Relaxed structures: amorphous Ti69Bi31 oxide

A learned potential made each cell by melting and quenching, and DFT then relaxed it at 0 K.

A cell of the glass, with its volume free (Bi12O66Ti24), relaxed in r2SCAN+rVV10:
102
Lattice="10.9313 0 0 0 10.9313 0 0 0 10.9313" pbc="T T T"
Ti 10.599 8.26 0.07
O 6.555 6.799 0.35
O 3.766 2.035 0.644
Ti 4.887 8.835 0.598
Bi 2.061 0.479 0.702
O 0.157 2.893 0.965
Ti 5.154 5.587 0.96
O 3.161 9.481 1.049
Bi 7.119 0.519 1.102
O 3.444 4.585 1.129
O 1.14 7.729 1.086
O 8.96 5.925 1.276
O 4.173 7.241 1.49
O 6.531 9.096 1.504
Ti 7.77 7.609 1.598
O 9.458 8.725 1.708
O 8.563 2.617 1.84
Bi 1.084 4.93 1.789
O 0.177 0.144 1.89
O 6.16 4.408 1.872
Ti 8.066 4.363 2.141
Ti 2.498 8.026 2.248
Bi 3.931 2.754 2.69
O 5.889 1.179 2.766
O 2.646 0.782 2.885
O 7.168 6.668 2.933
Ti 10.241 9.852 2.946
O 10.028 4.503 3.012
Bi 10.691 2.169 3.115
O 1.761 3.388 3.072
O 1.13 9.08 3.234
O 2.152 6.414 3.285
O 8.967 0.146 3.667
O 3.494 9.046 3.687
O 7.713 4.348 4.042
Ti 2.07 10.444 4.098
O 4.855 4.885 4.351
O 9.696 8.827 4.529
Ti 6.386 5.85 4.583
O 0.394 0.102 4.696
Bi 6.78 1.089 4.69
Ti 9.481 4.787 4.799
O 5.865 7.671 4.839
O 10.905 6.007 5.096
O 10.195 3.168 5.22
Ti 1.937 6.414 5.152
Ti 4.503 8.711 5.199
O 8.453 6.511 5.321
O 4.977 2.047 5.498
O 5.426 10.474 5.469
Ti 9.607 10.56 5.578
O 3.503 7.225 5.832
O 2.848 10.427 5.824
Ti 10.168 7.644 5.86
O 2.276 4.955 6.117
O 1.102 7.885 6.062
O 7.825 10.037 6.214
Bi 4.261 4.001 6.296
O 6.367 5.369 6.418
O 9.299 1.177 6.524
Ti 4.088 0.652 6.647
O 2.884 2.119 6.658
O 8.893 4.463 6.908
O 10.344 9.501 6.911
Ti 9.852 2.883 7.116
Ti 7.986 6.173 7.106
O 4.631 8.999 7.223
Ti 6.486 9.639 7.32
O 9.577 7.086 7.518
O 0.602 3.283 7.646
O 6.817 7.703 7.645
O 5.747 0.512 7.848
Bi 1.496 9.419 7.751
Bi 4.154 7.016 8.056
Ti 1.804 1.916 8.226
O 0.52 0.693 8.271
Bi 0.839 5.549 8.413
O 3.294 0.429 8.494
O 2.204 7.52 8.634
O 9.035 2.4 8.819
Bi 9.393 0.091 8.861
O 4.517 2.729 8.967
O 7.713 5.901 9.068
O 7.24 9.628 9.079
Bi 6.79 3.594 9.162
O 2.662 4.947 9.334
Ti 4.953 0.932 9.49
Ti 7.043 7.808 9.535
O 5.105 8.134 9.819
O 1.985 2.516 9.899
O 10.321 4.399 9.89
O 0.138 9.53 9.861
O 10.772 6.706 10.075
O 5.206 4.796 10.229
O 6.49 1.793 10.325
Ti 3.482 3.647 10.305
Ti 9.107 5.737 10.364
O 8.654 7.84 10.511
Ti 9.587 2.757 10.841
O 9.37 0.937 10.868
O 8.083 4.057 10.866
O 5.171 10.649 10.866
